Relaxed surfaces of ZnAlAsS (R3m)

Miller indices refer to the conventional cell with roughly a = 4.0 Å, c = 19.3 Å. A slab's termination, or an adsorbate's site, needn't be the most stable one. Unless it was free, the lattice is the bulk crystal's, which may come from another functional.

A (11-20) slab (7 Al, 7 As, 7 S and 7 Zn atoms), relaxed in r2SCAN+rVV10:
28
Lattice="6.7283 0 0 -2.2835 6.3936 0 0 0 25.6991" pbc="T T F"
As 2.057 5.671 6.623
S 0.029 2.373 7.036
Al 1.957 3.431 7.39
Zn 6.405 0.104 7.489
Al 1.094 6.3 8.774
As 3.407 2.33 8.919
Zn -1.071 3.18 8.949
S -1.09 5.56 9.001
As 2.198 5.556 10.837
S 0.069 2.363 10.916
Al 2.239 3.138 10.897
Zn -2.249 6.356 10.941
As 3.396 2.345 12.85
Zn -1.065 3.156 12.85
S -1.089 5.554 12.85
Al 1.084 6.326 12.85
S 0.069 2.363 14.784
Al 2.239 3.138 14.802
Zn -2.249 6.356 14.758
As 2.198 5.556 14.862
S -1.09 5.56 16.698
As 3.407 2.33 16.78
Zn -1.071 3.18 16.75
Al 1.094 6.3 16.925
Zn 6.405 0.104 18.21
Al 1.957 3.431 18.309
S 0.029 2.373 18.664
As 2.057 5.671 19.077

A (01-18) slab (7 Al, 7 As, 7 S and 7 Zn atoms), relaxed in r2SCAN+rVV10 with the first 12 atoms held:
28
Lattice="3.9197 0 0 0 11.0494 0 0 0 25.679" pbc="T T F"
As 1.96 1.249 10.881
Zn 0 5.412 10.908
S 1.96 6.803 10.923
Al 0 10.905 10.863
Al 1.96 8.124 12.81
As 0 9.518 12.828
Zn 1.96 2.631 12.855
S 0 4.022 12.869
S 1.96 1.241 14.816
Al 0 5.343 14.756
As 1.96 6.737 14.774
Zn 0 10.899 14.802
As 1.96 7.098 6.647
S 1.96 1.252 7.03
Al 0 5.913 7.315
Zn 0 0.194 7.568
Al 1.96 2.65 8.877
As 0 4.064 8.871
Zn 1.96 8.077 8.86
S 0 9.5 9.038
As 0 3.946 16.747
S 0 9.489 16.712
Al 1.96 2.529 16.794
Zn 1.96 8.077 16.796
Al 0 0.103 18.21
Zn 0 5.832 18.25
S 1.96 6.922 18.78
As 1.96 1.242 18.906

A (10-14) slab (12 Al, 12 As, 12 S and 12 Zn atoms), relaxed in r2SCAN+rVV10 with the first 22 atoms held:
48
Lattice="7.7868 0 0 0 7.8394 0 0 0 30.5454" pbc="T T F"
Al 0.006 0 12.526
Zn 3.944 0 12.494
Al 0.006 3.92 12.526
Zn 3.944 3.92 12.494
As 1.984 0 13.895
S 5.918 0 13.866
As 1.984 3.92 13.895
S 5.918 3.92 13.866
Al 1.979 1.96 15.289
Zn 5.917 1.96 15.257
Al 1.979 5.88 15.289
Zn 5.917 5.88 15.257
S 0.105 1.96 16.628
S 0.105 5.88 16.628
As 3.957 1.96 16.657
As 3.957 5.88 16.657
Zn 0.104 0 18.019
Zn 0.104 3.92 18.019
Al 3.952 0 18.051
Al 3.952 3.92 18.051
S 2.078 0 19.39
S 2.078 3.92 19.39
As 5.567 0 8.116
Al 3.923 3.92 8.124
Zn 0.068 0 8.163
As 6.17 3.92 8.211
S 2.226 0 8.402
S 1.849 3.92 8.472
Al 5.826 1.876 9.662
Al 5.826 5.963 9.662
Zn 2.006 1.847 9.835
Zn 2.006 5.992 9.835
S 4.006 1.969 11.123
As 7.766 1.957 11.131
S 4.006 5.87 11.123
As 7.766 5.882 11.131
As 5.935 0 19.442
As 5.96 3.92 19.435
Zn 1.959 1.978 20.779
Zn 1.959 5.861 20.779
Al 5.998 1.966 20.863
Al 5.998 5.873 20.863
S 4.012 2.128 22.098
S 4.012 5.711 22.098
Zn 3.969 0 22.244
As 0.13 1.64 22.404
Al 0.123 3.92 22.42
As 0.13 6.2 22.404

A (10-11) slab (5 Al, 5 As, 5 S and 5 Zn atoms), relaxed in r2SCAN+rVV10 with the first 8 atoms held:
20
Lattice="3.9197 0 0 -1.9599 6.4365 0 0 0 29.3923" pbc="T T F"
Al 1.96 4.057 11.992
S 1.96 1.789 12.397
Zn 0 1.191 13.653
As 1.96 5.256 14.077
Al 0 4.654 15.334
S 0 2.386 15.739
Zn 1.96 1.788 16.995
As 0 5.853 17.419
As 1.96 3.775 6.978
Zn 1.96 5.827 7.965
Al 0 3.433 8.421
S 0 1.215 9.228
Zn 1.96 0.53 10.458
As 0 4.564 10.634
Al 1.96 5.225 18.69
S 1.96 2.957 19.027
Zn 0 2.445 20.399
As 0 0.034 20.803
Al 0 5.352 21.616
S 0 3.403 22.438

A (11-20) slab (10 Al, 10 As, 10 S and 10 Zn atoms), relaxed in r2SCAN+rVV10 with the first 16 atoms held:
40
Lattice="6.7283 0 0 -2.2835 6.3936 0 0 0 31.5787" pbc="T T F"
As 3.316 2.386 12.85
Zn 5.584 3.196 12.85
S -1.143 5.599 12.85
Al 1.027 6.374 12.85
S -0.001 2.403 14.809
Al 2.168 3.178 14.809
As 2.174 5.582 14.809
Zn 4.443 6.393 14.809
As 3.316 2.386 16.769
Zn 5.584 3.196 16.769
S -1.143 5.599 16.769
Al 1.027 6.374 16.769
S -0.001 2.403 18.729
Al 2.168 3.178 18.729
As 2.174 5.582 18.729
Zn 4.443 6.393 18.729
As 1.993 5.714 6.617
S -0.039 2.416 7.042
Al 1.89 3.475 7.389
Zn 6.337 0.147 7.495
Al 1.029 6.343 8.77
As 3.338 2.373 8.918
Zn -1.141 3.223 8.95
S -1.155 5.603 9.003
As 2.134 5.603 10.832
Zn 6.698 0.005 10.944
S 0 2.407 10.923
Al 2.17 3.185 10.893
Zn 5.557 3.202 20.635
As 3.276 2.406 20.747
S -1.142 5.604 20.656
Al 1.028 6.382 20.685
Zn 0.001 0.027 22.629
S -0.013 2.407 22.576
As 2.196 5.569 22.661
Al 2.17 3.146 22.809
Zn 5.196 3.344 24.084
Al 3.031 0.278 24.189
S -1.181 5.613 24.537
As 3.135 2.517 24.961
